Relaxed structures: R3m InSe(0001) on Fm-3m Na2S(111)

4 cells of InSe(0001) on 3 of Na2S(111), with [11-20] along [1-21]; the film is strained by −1.4% and −1.4% in the plane and +1.1% along its normal. The learned potential PET-MAD placed the film on the substrate, for up to three pairs of terminations. DFT then relaxed up to 6 Å on each side of the interface, with the rest of the substrate held and the rest of the film rigid, and the same atoms of each slab alone.

The interface (24 In, 30 Na, 15 S and 24 Se atoms), relaxed in r2SCAN+rVV10:
93
Lattice="0 7.9313 0 -6.8687 -3.9656 0 0 0 56" pbc="T T F"
Na -6.864 1.322 6.974
Na -2.284 1.322 6.974
Na -4.574 5.288 6.974
S -6.861 -1.32 7.827
S -4.571 2.645 7.827
S -2.282 6.611 7.827
Na -6.858 -3.96 8.803
Na -4.568 0.006 8.803
Na -2.278 3.972 8.803
Na -2.296 -1.325 10.656
Na -4.585 2.64 10.656
Na -0.006 2.64 10.656
S -4.579 0 11.587
S 0 0 11.587
S -2.29 3.966 11.587
Na -4.579 -2.644 12.522
Na -2.29 1.322 12.522
Na 0 5.287 12.522
Na -4.579 0 14.391
Na 0 0 14.391
Na -2.29 3.966 14.391
S -4.579 -2.644 15.326
S -2.29 1.322 15.326
S 0 5.287 15.326
Na -2.29 -1.322 16.261
Na -4.579 2.644 16.261
Na 0 2.644 16.261
Na -4.579 -2.644 18.13
Na -2.29 1.322 18.13
Na 0 5.287 18.13
S -2.289 -1.322 19.066
S -4.579 2.645 19.066
S -0.001 2.644 19.066
Na -4.579 0.001 20.006
Na 0 0.001 20.016
Na -2.289 3.967 20.016
Na -2.287 -1.32 21.875
Na -4.578 2.648 21.875
Na -0.005 2.644 21.875
S -4.58 0.002 22.82
S -0.001 0.003 22.836
S -2.29 3.968 22.838
Na -4.582 -2.644 23.699
Na -2.285 1.325 23.716
Na -0.004 5.293 23.702
Se -4.471 0.103 26.537
Se -1.03 2.093 26.569
Se -4.467 4.059 26.582
Se -1.045 6.055 26.579
In -6.761 -3.86 27.866
In -3.344 -1.875 27.879
In -6.75 0.113 27.878
In -3.32 2.062 27.88
In -6.763 -3.867 30.654
In -3.327 -1.885 30.661
In -6.763 0.097 30.661
In -3.327 2.084 30.662
Se -4.471 0.101 31.956
Se -1.037 2.083 31.956
Se -4.471 4.066 31.956
Se -1.037 6.049 31.956
Se -5.614 -1.88 35.094
Se -2.18 0.103 35.094
Se -5.614 2.085 35.094
Se -2.18 4.068 35.094
In -4.47 0.103 36.395
In -1.036 2.086 36.395
In -4.47 4.068 36.395
In -1.036 6.051 36.395
In -4.471 0.1 39.181
In -1.037 2.082 39.181
In -4.471 4.065 39.181
In -1.037 6.048 39.181
Se -5.616 -1.882 40.481
Se -2.182 0.101 40.481
Se -5.616 2.083 40.481
Se -2.182 4.066 40.481
Se -6.759 -3.863 43.619
Se -3.325 -1.88 43.619
Se -6.759 0.103 43.619
Se -3.325 2.085 43.619
In -5.615 -1.88 44.92
In -2.18 0.103 44.92
In -5.615 2.086 44.92
In -2.18 4.068 44.92
In -5.616 -1.884 47.712
In -2.182 0.099 47.712
In -5.616 2.082 47.712
In -2.182 4.065 47.712
Se -6.761 -3.868 49.012
Se -3.326 -1.885 49.012
Se -6.761 0.098 49.012
Se -3.326 2.081 49.012

The strained slab of R3m InSe(0001) alone (24 In and 24 Se atoms), relaxed in r2SCAN+rVV10:
48
Lattice="0 7.9313 0 -6.8687 -3.9656 0 0 0 35.84" pbc="T T F"
Se -4.465 0.106 6.698
Se -1.031 2.088 6.699
Se -4.465 4.071 6.7
Se -1.032 6.056 6.698
In -6.755 -3.859 8.001
In -3.322 -1.876 8.001
In -6.755 0.106 8
In -3.321 2.088 8.001
In -6.756 -3.857 10.79
In -3.321 -1.874 10.788
In -6.755 0.109 10.788
In -3.321 2.092 10.788
Se -4.466 0.109 12.086
Se -1.031 2.091 12.086
Se -4.466 4.074 12.086
Se -1.031 6.057 12.086
Se -5.609 -1.872 15.225
Se -2.174 0.111 15.225
Se -5.609 2.093 15.225
Se -2.174 4.076 15.225
In -4.464 0.111 16.525
In -1.03 2.094 16.525
In -4.464 4.076 16.525
In -1.03 6.059 16.525
In -4.466 0.108 19.311
In -1.031 2.091 19.311
In -4.466 4.073 19.311
In -1.031 6.056 19.311
Se -5.611 -1.874 20.611
Se -2.176 0.109 20.611
Se -5.611 2.091 20.611
Se -2.176 4.074 20.611
Se -6.753 -3.855 23.749
Se -3.319 -1.872 23.749
Se -6.753 0.111 23.749
Se -3.319 2.093 23.749
In -5.609 -1.872 25.05
In -2.175 0.111 25.05
In -5.609 2.094 25.05
In -2.175 4.076 25.05
In -5.61 -1.876 27.842
In -2.176 0.107 27.842
In -5.61 2.09 27.842
In -2.176 4.073 27.842
Se -6.755 -3.86 29.142
Se -3.321 -1.877 29.142
Se -6.755 0.106 29.142
Se -3.321 2.089 29.142
